Relaxed structures from a DFT study of Nb on W's site beside N on S's site in free-standing monolayer 2H-WS2

They can include metastable forms and reference structures, such as a clean host or a free molecule. Learned potentials proposed many of the starting structures, and made any amorphous part.

A slab (NNbS71W35, charge -1, net moment 1 μB), relaxed in r2SCAN+rVV10:
108
Lattice="19.0199 0 0 -9.5099 16.4717 0 0 0 19" pbc="T T F"
S 0 1.88 7.808
S 3.173 1.83 8.023
S 15.847 1.83 8.025
S -1.597 4.602 8.008
S 1.596 4.602 8.007
S 4.759 4.578 8.048
S 14.26 4.578 8.05
S -3.173 7.331 8.048
S 0 7.344 8.03
S 3.173 7.331 8.047
S -7.883 15.526 8.013
S -4.731 15.547 8.041
S 4.731 15.548 8.043
S 7.883 15.527 8.014
S 6.343 1.831 8.055
S 9.51 1.833 8.066
S 12.678 1.831 8.057
S 7.927 4.576 8.066
S 11.094 4.575 8.067
S 6.341 7.322 8.064
S 9.51 7.32 8.07
S 12.679 7.321 8.065
S -4.752 10.064 8.061
S -1.585 10.073 8.055
S 1.585 10.073 8.055
S 4.752 10.064 8.061
S 7.924 10.064 8.067
S 11.095 10.064 8.067
S -6.327 12.798 8.056
S -3.162 12.808 8.058
S 0 12.813 8.059
S 3.163 12.808 8.058
S 6.327 12.798 8.057
S 9.51 12.81 8.058
S -1.578 15.556 8.059
S 1.578 15.556 8.06
Nb 0 0.084 9.55
W -1.505 2.733 9.524
W 1.506 2.733 9.523
W 6.344 -0.001 9.615
W 9.51 0 9.625
W 12.676 -0.001 9.617
W 4.739 2.744 9.601
W 7.921 2.744 9.625
W 11.099 2.744 9.626
W 14.281 2.744 9.603
W -3.165 5.494 9.598
W 0 5.501 9.571
W 3.165 5.494 9.597
W 6.335 5.488 9.622
W 9.51 5.489 9.63
W 12.685 5.488 9.623
W -4.75 8.235 9.623
W -1.582 8.238 9.609
W 1.582 8.238 9.609
W 4.75 8.235 9.622
W 7.924 8.236 9.63
W 11.096 8.236 9.63
W -6.334 10.978 9.625
W -3.167 10.98 9.622
W 0 10.982 9.62
W 3.167 10.98 9.622
W 6.334 10.978 9.625
W 9.51 10.985 9.625
W -7.913 13.724 9.607
W -4.746 13.725 9.616
W -1.582 13.726 9.623
W 1.582 13.726 9.623
W 4.747 13.725 9.617
W 7.913 13.724 9.608
W -6.326 16.466 9.586
W 6.326 16.466 9.588
N 0.001 1.879 10.523
S 3.097 1.834 11.126
S 15.924 1.834 11.127
S -1.555 4.541 11.128
S 1.556 4.541 11.127
S 6.319 1.831 11.176
S 9.51 1.831 11.188
S 12.701 1.831 11.178
S 4.734 4.568 11.168
S 7.918 4.573 11.188
S 11.101 4.573 11.189
S 14.286 4.568 11.17
S -3.157 7.312 11.175
S 0 7.308 11.161
S 3.158 7.311 11.174
S 6.333 7.317 11.187
S 9.51 7.32 11.192
S 12.687 7.318 11.188
S -4.749 10.063 11.187
S -1.582 10.061 11.181
S 1.582 10.061 11.181
S 4.749 10.063 11.187
S 7.924 10.07 11.189
S 11.096 10.07 11.189
S -6.334 12.814 11.179
S -3.168 12.812 11.184
S 0 12.81 11.186
S 3.167 12.811 11.185
S 6.334 12.814 11.18
S 9.51 12.829 11.172
S -7.908 15.575 11.155
S -4.755 15.562 11.17
S -1.586 15.557 11.185
S 1.586 15.557 11.186
S 4.755 15.562 11.172
S 7.91 15.575 11.155

A slab (NNbS71W35, charge -1, net moment 1 μB), relaxed in HSE06:
108
Lattice="18.9535 0 0 -9.4768 16.4142 0 0 0 19" pbc="T T F"
S -0.001 1.871 7.816
S 3.162 1.822 8.022
S 15.79 1.823 8.026
S -1.591 4.584 8.007
S 1.59 4.585 8.005
S 4.743 4.562 8.046
S -3.162 7.304 8.049
S 0 7.319 8.029
S 3.163 7.306 8.046
S -7.858 15.474 8.014
S -4.714 15.492 8.04
S 4.714 15.493 8.044
S 7.856 15.474 8.016
S 6.322 1.824 8.054
S 9.478 1.827 8.066
S 12.634 1.825 8.058
S 7.9 4.56 8.066
S 11.055 4.56 8.068
S 14.21 4.562 8.05
S 6.32 7.297 8.064
S 9.477 7.295 8.071
S 12.634 7.296 8.066
S -4.736 10.028 8.062
S -1.58 10.038 8.055
S 1.58 10.039 8.054
S 4.737 10.03 8.061
S 7.897 10.03 8.068
S 11.057 10.03 8.068
S -6.307 12.754 8.056
S -3.152 12.763 8.058
S 0 12.768 8.06
S 3.152 12.764 8.059
S 6.306 12.755 8.058
S 9.476 12.766 8.059
S -1.572 15.501 8.059
S 1.573 15.502 8.06
Nb 0 0.081 9.546
W -1.503 2.723 9.52
W 1.502 2.723 9.518
W 6.322 -0.002 9.61
W 9.477 0.001 9.621
W 12.631 -0.001 9.614
W 4.723 2.734 9.595
W 7.893 2.735 9.62
W 11.06 2.735 9.623
W 14.231 2.735 9.6
W -3.154 5.473 9.594
W 0 5.482 9.565
W 3.155 5.474 9.59
W 6.313 5.469 9.617
W 9.477 5.471 9.626
W 12.64 5.47 9.62
W -4.733 8.206 9.619
W -1.577 8.209 9.604
W 1.578 8.209 9.603
W 4.734 8.206 9.617
W 7.896 8.207 9.626
W 11.057 8.207 9.627
W -6.312 10.94 9.621
W -3.156 10.942 9.618
W 0 10.944 9.615
W 3.156 10.942 9.618
W 6.312 10.94 9.622
W 9.477 10.948 9.622
W -7.887 13.677 9.603
W -4.73 13.677 9.611
W -1.577 13.678 9.618
W 1.577 13.678 9.619
W 4.73 13.677 9.613
W 7.887 13.677 9.604
W -6.303 16.408 9.581
W 6.303 16.41 9.585
N 0.001 1.868 10.512
S 3.087 1.826 11.115
S 15.867 1.827 11.12
S -1.549 4.526 11.118
S 1.551 4.527 11.116
S -7.881 15.523 11.144
S 7.882 15.523 11.147
S 6.297 1.824 11.166
S 9.476 1.825 11.179
S 12.656 1.825 11.17
S 4.717 4.551 11.158
S 7.89 4.558 11.179
S 11.062 4.558 11.181
S 14.236 4.553 11.162
S -3.146 7.285 11.166
S 0.001 7.282 11.151
S 3.147 7.285 11.164
S 6.311 7.291 11.177
S 9.476 7.295 11.184
S 12.643 7.292 11.179
S -4.732 10.028 11.178
S -1.576 10.026 11.171
S 1.576 10.025 11.171
S 4.733 10.027 11.178
S 7.896 10.035 11.18
S 11.058 10.036 11.18
S -6.313 12.771 11.17
S -3.157 12.767 11.175
S 0 12.765 11.177
S 3.157 12.766 11.176
S 6.313 12.77 11.171
S 9.477 12.785 11.164
S -4.739 15.508 11.161
S -1.581 15.503 11.176
S 1.58 15.503 11.177
S 4.739 15.507 11.164

A slab (NNbS71W35, charge -2), relaxed in r2SCAN+rVV10:
108
Lattice="19.0199 0 0 -9.5099 16.4717 0 0 0 19" pbc="T T F"
S 0.002 1.873 7.804
S 3.166 1.841 8.027
S 15.856 1.84 8.019
S -1.594 4.588 8.014
S 1.597 4.587 8.019
S 14.259 4.581 8.049
S 0.001 7.332 8.04
S -7.894 15.528 8.001
S 7.897 15.527 7.997
S -4.743 15.554 8.044
S 4.743 15.552 8.037
S 6.338 1.832 8.059
S 9.508 1.832 8.068
S 12.681 1.832 8.052
S 4.762 4.58 8.056
S 7.925 4.575 8.072
S 11.093 4.575 8.069
S -3.17 7.326 8.051
S 3.171 7.325 8.055
S 6.34 7.321 8.072
S 9.509 7.319 8.075
S 12.68 7.322 8.068
S -4.752 10.064 8.065
S -1.585 10.069 8.06
S 1.584 10.068 8.06
S 4.752 10.063 8.065
S 7.923 10.062 8.069
S 11.097 10.063 8.069
S -6.332 12.802 8.055
S -3.167 12.81 8.061
S -0.001 12.811 8.061
S 3.165 12.808 8.058
S 6.333 12.8 8.051
S 9.511 12.802 8.054
S -1.583 15.557 8.062
S 1.58 15.556 8.058
Nb 0 0.096 9.535
W -1.49 2.716 9.531
W 1.491 2.716 9.536
W 3.167 -0.001 9.586
W 6.337 0 9.619
W 9.51 -0.001 9.625
W 12.683 -0.001 9.612
W 15.853 -0.002 9.579
W 4.741 2.749 9.608
W 7.919 2.742 9.63
W 11.102 2.742 9.626
W 14.279 2.748 9.6
W -3.168 5.489 9.602
W 0 5.489 9.581
W 3.169 5.489 9.607
W 6.336 5.489 9.63
W 9.51 5.488 9.635
W 12.684 5.489 9.624
W -4.748 8.234 9.626
W -1.582 8.233 9.615
W 1.582 8.233 9.616
W 4.748 8.234 9.629
W 7.923 8.236 9.635
W 11.097 8.236 9.633
W -6.334 10.982 9.626
W -3.167 10.981 9.625
W 0 10.981 9.623
W 3.167 10.981 9.624
W 6.334 10.982 9.626
W 9.51 10.983 9.625
W -7.922 13.723 9.605
W -4.753 13.729 9.617
W -1.584 13.726 9.624
W 1.584 13.726 9.622
W 4.753 13.729 9.612
W 7.922 13.723 9.602
N -0.001 1.883 10.572
S 3.09 1.84 11.135
S 15.929 1.839 11.127
S -1.56 4.525 11.137
S 1.558 4.527 11.141
S 6.316 1.83 11.183
S 9.512 1.828 11.188
S 12.706 1.829 11.176
S 4.738 4.568 11.178
S 7.92 4.571 11.194
S 11.103 4.57 11.19
S 14.283 4.566 11.17
S -3.158 7.306 11.18
S -0.001 7.299 11.168
S 3.157 7.308 11.183
S 6.333 7.319 11.193
S 9.511 7.32 11.196
S 12.688 7.317 11.19
S -4.75 10.065 11.188
S -1.582 10.06 11.184
S 1.582 10.061 11.184
S 4.75 10.067 11.189
S 7.923 10.072 11.19
S 11.097 10.071 11.19
S -6.343 12.821 11.181
S -3.172 12.815 11.185
S 0.001 12.811 11.186
S 3.173 12.816 11.182
S 6.342 12.822 11.178
S 9.509 12.827 11.17
S -7.931 15.582 11.163
S -4.771 15.568 11.171
S -1.589 15.558 11.185
S 1.592 15.558 11.182
S 4.771 15.568 11.163
S 7.929 15.583 11.158

A slab (NNbS71W35, charge -2), relaxed in HSE06:
108
Lattice="18.9535 0 0 -9.4768 16.4142 0 0 0 19" pbc="T T F"
S 0 1.864 7.811
S 3.155 1.833 8.024
S 15.798 1.833 8.025
S -1.59 4.571 8.017
S 1.59 4.571 8.017
S 0 7.308 8.041
S -7.871 15.474 8.005
S -4.727 15.498 8.045
S 4.727 15.498 8.046
S 7.87 15.475 8.005
S 6.318 1.825 8.058
S 9.477 1.825 8.071
S 12.636 1.825 8.059
S 4.747 4.565 8.052
S 7.9 4.559 8.072
S 11.055 4.559 8.072
S 14.207 4.565 8.054
S -3.16 7.301 8.055
S 3.16 7.301 8.054
S 6.319 7.298 8.071
S 9.477 7.295 8.077
S 12.635 7.297 8.072
S -4.736 10.03 8.069
S -1.579 10.035 8.064
S 1.579 10.035 8.064
S 4.736 10.03 8.069
S 7.895 10.028 8.072
S 11.058 10.028 8.072
S -6.311 12.758 8.058
S -3.155 12.765 8.065
S 0 12.768 8.067
S 3.155 12.766 8.065
S 6.311 12.758 8.059
S 9.477 12.757 8.058
S -1.576 15.502 8.065
S 1.576 15.502 8.066
Nb 0 0.097 9.535
W -1.488 2.706 9.529
W 1.487 2.707 9.529
W 3.156 0 9.581
W 6.315 0 9.615
W 9.477 -0.001 9.626
W 12.639 0 9.616
W 15.797 0 9.582
W 4.725 2.741 9.6
W 7.892 2.733 9.626
W 11.062 2.733 9.626
W 14.229 2.741 9.602
W -3.158 5.469 9.6
W 0 5.47 9.576
W 3.159 5.469 9.599
W 6.315 5.471 9.623
W 9.477 5.469 9.632
W 12.639 5.471 9.624
W -4.732 8.205 9.625
W -1.576 8.205 9.612
W 1.577 8.205 9.612
W 4.732 8.206 9.624
W 7.895 8.207 9.632
W 11.058 8.207 9.632
W -6.312 10.944 9.626
W -3.156 10.943 9.624
W 0 10.943 9.623
W 3.156 10.943 9.625
W 6.313 10.944 9.626
W 9.477 10.943 9.625
W -7.896 13.674 9.604
W -4.737 13.682 9.615
W -1.579 13.679 9.624
W 1.579 13.679 9.625
W 4.737 13.681 9.616
W 7.896 13.675 9.604
N 0 1.875 10.563
S 3.081 1.835 11.123
S 15.873 1.835 11.124
S -1.553 4.51 11.13
S 1.554 4.511 11.129
S 6.293 1.825 11.172
S 9.477 1.823 11.182
S 12.661 1.825 11.173
S 4.721 4.552 11.165
S 7.891 4.556 11.184
S 11.062 4.556 11.185
S 14.232 4.552 11.166
S -3.147 7.28 11.173
S 0 7.273 11.159
S 3.147 7.28 11.172
S 6.311 7.292 11.184
S 9.477 7.295 11.189
S 12.643 7.293 11.185
S -4.734 10.03 11.183
S -1.577 10.024 11.178
S 1.577 10.024 11.178
S 4.734 10.03 11.183
S 7.896 10.036 11.185
S 11.058 10.036 11.185
S -6.321 12.778 11.174
S -3.163 12.771 11.179
S 0 12.766 11.182
S 3.162 12.771 11.18
S 6.322 12.777 11.175
S 9.477 12.782 11.166
S -7.904 15.53 11.154
S -4.756 15.515 11.162
S -1.586 15.505 11.179
S 1.585 15.505 11.18
S 4.756 15.515 11.163
S 7.904 15.53 11.154

A slab (NNbS71W35), relaxed in rev-vdW-DF2:
108
Lattice="19.0394 0 0 -9.5197 16.4886 0 0 0 19" pbc="T T F"
S 0 1.885 7.796
S 3.182 1.826 8.02
S 6.354 1.832 8.045
S 12.686 1.832 8.046
S 15.857 1.826 8.021
S -1.598 4.615 7.998
S 1.598 4.615 7.998
S 4.764 4.582 8.037
S 14.275 4.582 8.038
S -3.178 7.344 8.033
S 3.178 7.344 8.033
S 6.349 7.329 8.049
S 12.69 7.329 8.049
S 0 7.36 8.013
S -4.757 10.073 8.045
S -1.587 10.086 8.037
S 1.587 10.086 8.037
S 4.757 10.074 8.045
S -6.327 12.807 8.045
S -3.162 12.82 8.041
S 0 12.826 8.042
S 3.162 12.82 8.042
S 6.327 12.807 8.045
S 9.52 12.828 8.049
S -7.884 15.544 8.021
S 7.884 15.544 8.021
S -4.725 15.56 8.03
S -1.576 15.571 8.043
S 1.576 15.571 8.044
S 4.725 15.56 8.031
S 9.52 1.836 8.051
S 7.935 4.581 8.052
S 11.104 4.581 8.052
S 9.52 7.328 8.054
S 7.933 10.075 8.052
S 11.106 10.075 8.052
W -1.512 2.744 9.526
W 1.513 2.744 9.526
W 9.52 0.001 9.624
Nb 0 0.079 9.568
W 4.746 2.743 9.603
W 7.932 2.749 9.626
W 11.108 2.749 9.626
W 14.293 2.743 9.604
W -3.17 5.506 9.596
W 0 5.518 9.569
W 3.17 5.506 9.596
W 6.342 5.494 9.621
W 9.52 5.496 9.629
W 12.697 5.495 9.622
W -4.757 8.244 9.62
W 4.757 8.244 9.62
W 7.933 8.244 9.628
W 11.107 8.244 9.628
W -1.584 8.251 9.606
W 1.584 8.251 9.606
W -6.339 10.984 9.623
W -3.169 10.991 9.619
W 0 10.995 9.616
W 3.169 10.991 9.619
W 6.339 10.984 9.623
W 9.52 10.999 9.624
W -7.911 13.736 9.61
W -4.744 13.735 9.616
W -1.582 13.739 9.62
W 1.582 13.739 9.621
W 4.744 13.735 9.617
W 7.911 13.736 9.61
W -6.317 16.478 9.594
W -3.161 16.486 9.617
W 3.161 16.486 9.617
W 6.317 16.478 9.594
N 0 1.874 10.487
S 3.11 1.832 11.138
S 15.93 1.832 11.139
S -1.559 4.561 11.134
S 1.559 4.561 11.133
S 6.332 1.832 11.189
S 9.52 1.833 11.201
S 12.707 1.832 11.19
S 4.739 4.575 11.181
S 7.927 4.58 11.201
S 11.112 4.58 11.202
S 14.3 4.576 11.181
S -3.162 7.326 11.185
S 0 7.327 11.173
S 3.162 7.326 11.185
S 6.341 7.326 11.198
S 9.52 7.329 11.204
S 12.699 7.326 11.199
S -4.752 10.072 11.199
S -1.583 10.074 11.191
S 1.583 10.074 11.191
S 4.752 10.072 11.199
S 7.932 10.079 11.2
S 11.107 10.08 11.2
S -6.33 12.819 11.19
S -3.165 12.821 11.197
S 0 12.822 11.197
S 3.165 12.821 11.197
S 6.33 12.819 11.191
S 9.52 12.842 11.184
S -7.9 15.581 11.16
S -4.743 15.571 11.187
S -1.583 15.571 11.198
S 1.582 15.571 11.199
S 4.743 15.57 11.188
S 7.9 15.581 11.16

A slab (NNbS71W35, charge -1, net moment 1 μB), relaxed in rev-vdW-DF2:
108
Lattice="19.0394 0 0 -9.5197 16.4886 0 0 0 19" pbc="T T F"
S 0 1.879 7.798
S 3.176 1.832 8.009
S 6.35 1.833 8.04
S 12.69 1.833 8.042
S 15.863 1.832 8.011
S -1.598 4.605 7.994
S 1.597 4.606 7.993
S 4.764 4.583 8.033
S 14.275 4.583 8.035
S -3.176 7.338 8.033
S 3.176 7.339 8.032
S 6.348 7.329 8.049
S 12.692 7.329 8.05
S 0 7.352 8.014
S -4.757 10.074 8.045
S -1.586 10.084 8.038
S 1.587 10.084 8.038
S 4.757 10.075 8.045
S -6.334 12.812 8.039
S -3.166 12.821 8.041
S 0 12.826 8.042
S 3.166 12.821 8.041
S 6.334 12.812 8.04
S 9.52 12.824 8.041
S -7.894 15.544 7.998
S 7.894 15.545 7.999
S -4.736 15.564 8.025
S -1.579 15.572 8.042
S 1.58 15.572 8.043
S 4.736 15.564 8.026
S 9.52 1.835 8.05
S 7.935 4.581 8.051
S 11.105 4.58 8.052
S 9.52 7.328 8.055
S 7.933 10.075 8.05
S 11.107 10.075 8.05
Nb 0 0.082 9.548
W -1.508 2.735 9.524
W 1.508 2.735 9.523
W 9.52 0 9.622
W 4.745 2.746 9.599
W 7.929 2.747 9.623
W 11.111 2.747 9.624
W 14.294 2.746 9.601
W -3.168 5.5 9.596
W 0 5.508 9.569
W 3.168 5.5 9.595
W 6.342 5.494 9.619
W 9.52 5.495 9.628
W 12.698 5.494 9.621
W -4.755 8.244 9.62
W -1.584 8.247 9.606
W 1.584 8.247 9.605
W 4.755 8.244 9.619
W 7.932 8.245 9.627
W 11.108 8.245 9.627
W -6.34 10.99 9.621
W -3.17 10.992 9.618
W 0 10.994 9.616
W 3.17 10.992 9.619
W 6.34 10.99 9.621
W 9.52 10.997 9.621
W -7.921 13.739 9.603
W -4.751 13.739 9.612
W -1.584 13.74 9.618
W 1.584 13.74 9.619
W 4.751 13.739 9.613
W 7.921 13.739 9.603
W -6.333 16.482 9.583
W -3.169 16.487 9.612
W 3.169 16.487 9.614
W 6.333 16.482 9.585
N 0.001 1.878 10.528
S 3.102 1.835 11.136
S 15.938 1.835 11.138
S -1.557 4.547 11.138
S 1.558 4.547 11.137
S 6.326 1.832 11.186
S 9.519 1.832 11.198
S 12.713 1.832 11.188
S 4.739 4.573 11.178
S 7.926 4.578 11.198
S 11.113 4.578 11.199
S 14.3 4.573 11.18
S -3.161 7.32 11.185
S 0 7.317 11.171
S 3.161 7.32 11.184
S 6.339 7.325 11.197
S 9.52 7.329 11.202
S 12.7 7.326 11.198
S -4.754 10.074 11.196
S -1.583 10.072 11.19
S 1.583 10.072 11.19
S 4.754 10.074 11.196
S 7.932 10.082 11.198
S 11.108 10.082 11.198
S -6.34 12.828 11.187
S -3.171 12.825 11.193
S 0 12.823 11.194
S 3.171 12.825 11.193
S 6.341 12.828 11.188
S 9.52 12.843 11.18
S -7.918 15.591 11.163
S -4.76 15.578 11.179
S -1.588 15.573 11.194
S 1.587 15.573 11.195
S 4.76 15.577 11.181
S 7.919 15.591 11.163

A slab (NNbS71W35, charge -2), relaxed in rev-vdW-DF2:
108
Lattice="19.0394 0 0 -9.5197 16.4886 0 0 0 19" pbc="T T F"
S 0.002 1.871 7.795
S 3.17 1.841 8.013
S 6.345 1.832 8.046
S 12.693 1.832 8.039
S 15.871 1.84 8.005
S -1.596 4.592 7.999
S 1.599 4.592 8.003
S 4.766 4.585 8.041
S 14.274 4.585 8.034
S -3.174 7.336 8.036
S 0.001 7.342 8.024
S 3.174 7.334 8.039
S -1.586 10.082 8.047
S 1.586 10.081 8.047
S -6.338 12.817 8.043
S -3.169 12.824 8.05
S 3.168 12.822 8.047
S 6.339 12.815 8.039
S 9.521 12.818 8.042
S -7.903 15.545 7.99
S 7.906 15.545 7.986
S -4.747 15.569 8.033
S 1.581 15.571 8.047
S 4.747 15.567 8.026
S 9.518 1.832 8.055
S 7.934 4.579 8.057
S 11.104 4.58 8.054
S 6.346 7.33 8.057
S 9.519 7.328 8.06
S 12.693 7.331 8.053
S -4.757 10.077 8.052
S 4.756 10.075 8.052
S 7.931 10.075 8.056
S 11.108 10.076 8.055
S -0.001 12.825 8.05
S -1.584 15.572 8.051
Nb 0 0.093 9.535
W -1.493 2.719 9.53
W 1.494 2.72 9.535
W 6.344 -0.001 9.62
W 9.52 -0.001 9.627
W 12.695 -0.001 9.613
W 7.927 2.745 9.629
W 11.113 2.744 9.624
W 4.747 2.751 9.607
W 14.293 2.75 9.598
W -3.171 5.496 9.598
W 0 5.496 9.577
W 3.171 5.497 9.604
W 6.343 5.495 9.627
W 9.52 5.494 9.632
W 12.697 5.495 9.621
W -4.752 8.243 9.623
W -1.583 8.243 9.612
W 1.583 8.243 9.614
W 4.752 8.243 9.626
W 7.931 8.245 9.633
W 11.109 8.245 9.631
W -6.341 10.994 9.626
W -3.17 10.993 9.625
W 0 10.993 9.624
W 3.17 10.993 9.625
W 6.34 10.994 9.626
W 9.52 10.996 9.625
W -7.929 13.74 9.606
W -4.758 13.743 9.619
W -1.586 13.74 9.627
W 1.585 13.74 9.624
W 4.757 13.743 9.614
W 7.928 13.74 9.603
W -6.349 16.487 9.586
W 6.349 16.486 9.579
N -0.001 1.885 10.577
S 3.094 1.842 11.145
S 15.944 1.842 11.138
S -1.562 4.532 11.146
S 1.559 4.534 11.15
S 6.323 1.832 11.195
S 9.522 1.831 11.2
S 12.719 1.832 11.187
S 4.742 4.573 11.187
S 7.928 4.577 11.204
S 11.115 4.576 11.2
S 14.298 4.571 11.179
S -3.161 7.314 11.189
S -0.001 7.307 11.177
S 3.16 7.315 11.193
S 6.339 7.327 11.203
S 9.521 7.329 11.205
S 12.701 7.325 11.2
S -4.755 10.075 11.2
S -1.584 10.069 11.196
S 1.584 10.07 11.196
S 4.755 10.077 11.201
S 7.931 10.084 11.202
S 11.108 10.083 11.202
S -6.349 12.835 11.194
S -3.176 12.827 11.199
S 0.001 12.824 11.201
S 3.176 12.829 11.196
S 6.348 12.837 11.191
S 9.518 12.843 11.182
S -7.941 15.6 11.174
S -4.776 15.584 11.185
S -1.591 15.574 11.2
S 1.593 15.575 11.196
S 4.776 15.585 11.177
S 7.938 15.601 11.169
